Relaxed surfaces of Sb2Te3 (Pnma)

Miller indices refer to the conventional cell with roughly a = 11.0 Å, b = 4.3 Å, c = 14.7 Å. A slab's termination, or an adsorbate's site, needn't be the most stable one. Unless it was free, the lattice is the bulk crystal's, which may come from another functional.

A (001) slab (8 Sb and 12 Te atoms), relaxed in r2SCAN+rVV10:
20
Lattice="4.2703 0 0 0 11.0075 0 0 0 27.8351" pbc="T T F"
Te 1.068 8.978 7.094
Te 3.203 5.536 8.261
Sb 3.203 10.543 8.382
Sb 1.068 7.145 9.502
Te 1.068 1.766 9.66
Sb 3.203 3.82 10.843
Te 3.203 9.187 10.851
Te 1.068 5.454 12.08
Sb 1.068 0.468 12.169
Te 3.203 2.141 13.344
Te 3.203 7.645 14.491
Sb 1.068 5.972 15.666
Te 1.068 10.958 15.755
Te 3.203 3.683 16.984
Sb 3.203 9.324 16.992
Te 1.068 7.27 18.175
Sb 1.068 1.641 18.333
Sb 3.203 5.039 19.453
Te 3.203 0.032 19.575
Te 1.068 3.475 20.741

A (103) slab (24 Sb and 36 Te atoms), relaxed in r2SCAN+rVV10 with the first 30 atoms held:
60
Lattice="4.2703 0 0 0 36.1457 0 0 0 29.5316" pbc="T T F"
Te 1.068 1.848 11.616
Te 1.068 23.791 11.908
Te 3.203 5.893 11.986
Te 1.068 9.406 12.246
Sb 3.203 21.818 12.381
Te 1.068 19.429 12.722
Sb 3.203 16.919 13.029
Te 1.068 14.899 13.44
Sb 1.068 35.749 13.366
Sb 3.203 3.194 13.619
Sb 1.068 6.862 13.768
Te 3.203 31.303 13.948
Sb 3.203 10.453 14.021
Sb 1.068 29.283 14.358
Te 3.203 26.773 14.666
Sb 1.068 24.384 15.006
Te 3.203 0.65 15.142
Te 1.068 4.164 15.401
Te 3.203 22.411 15.479
Te 3.203 8.208 15.771
Te 1.068 11.905 16.092
Te 1.068 33.848 16.384
Te 3.203 15.949 16.462
Te 1.068 19.463 16.722
Sb 3.203 31.875 16.857
Te 1.068 29.486 17.198
Sb 3.203 26.975 17.505
Sb 1.068 9.66 17.842
Te 1.068 24.956 17.916
Sb 3.203 13.251 18.095
Te 1.068 28.115 7.171
Te 3.203 32.007 7.376
Te 1.068 35.637 7.72
Sb 1.068 26.054 9
Sb 3.203 29.487 8.974
Sb 1.068 32.963 9.201
Sb 3.203 0.366 9.54
Te 3.203 21.204 9.471
Sb 1.068 19.176 9.924
Te 3.203 16.737 10.249
Sb 1.068 14.146 10.701
Te 3.203 26.946 10.739
Te 1.068 30.422 10.854
Te 3.203 12.242 11.033
Te 3.203 34.238 11.231
Te 3.203 5.068 18.429
Sb 1.068 16.816 18.358
Sb 3.203 20.258 18.496
Sb 1.068 2.956 18.752
Te 3.203 0.486 19.062
Sb 1.068 34.208 19.544
Te 3.203 10.698 19.62
Te 1.068 14.258 19.898
Te 3.203 32.242 19.965
Te 3.203 18.098 20.217
Te 1.068 7.742 20.776
Sb 3.203 5.835 21.144
Te 1.068 3.207 21.524
Sb 3.203 0.801 21.875
Te 1.068 34.937 22.403

A (102) slab (16 Sb and 24 Te atoms), relaxed in r2SCAN+rVV10:
40
Lattice="4.2703 0 0 0 26.4705 0 0 0 25.5628" pbc="T T F"
Te 1.068 19.345 7.26
Te 3.203 23.074 8.167
Te 3.203 3.06 8.312
Sb 1.068 5 8.252
Te 3.203 12.179 8.263
Te 3.203 7.663 8.364
Sb 1.068 10.102 8.432
Sb 1.068 16.947 8.636
Te 1.068 0.043 9.039
Sb 3.203 20.329 9.281
Sb 1.068 23.715 10.147
Te 3.203 17.474 10.509
Sb 3.203 0.758 10.944
Te 1.068 5.257 11.061
Sb 3.203 7.376 11.13
Sb 3.203 12.323 11.227
Te 1.068 14.337 11.222
Te 1.068 9.884 11.253
Te 1.068 20.874 11.314
Te 3.203 24.677 12.279
Te 1.068 1.793 13.284
Te 3.203 5.596 14.249
Te 3.203 12.133 14.341
Sb 1.068 14.148 14.336
Te 3.203 16.587 14.31
Sb 1.068 19.094 14.433
Te 3.203 21.213 14.501
Sb 1.068 25.713 14.619
Te 1.068 8.997 15.054
Sb 3.203 2.755 15.416
Sb 1.068 6.141 16.282
Te 3.203 26.427 16.524
Sb 3.203 9.523 16.927
Sb 3.203 16.368 17.131
Te 1.068 18.807 17.198
Te 1.068 14.291 17.3
Sb 3.203 21.471 17.311
Te 1.068 23.411 17.251
Te 1.068 3.397 17.396
Te 3.203 7.125 18.302
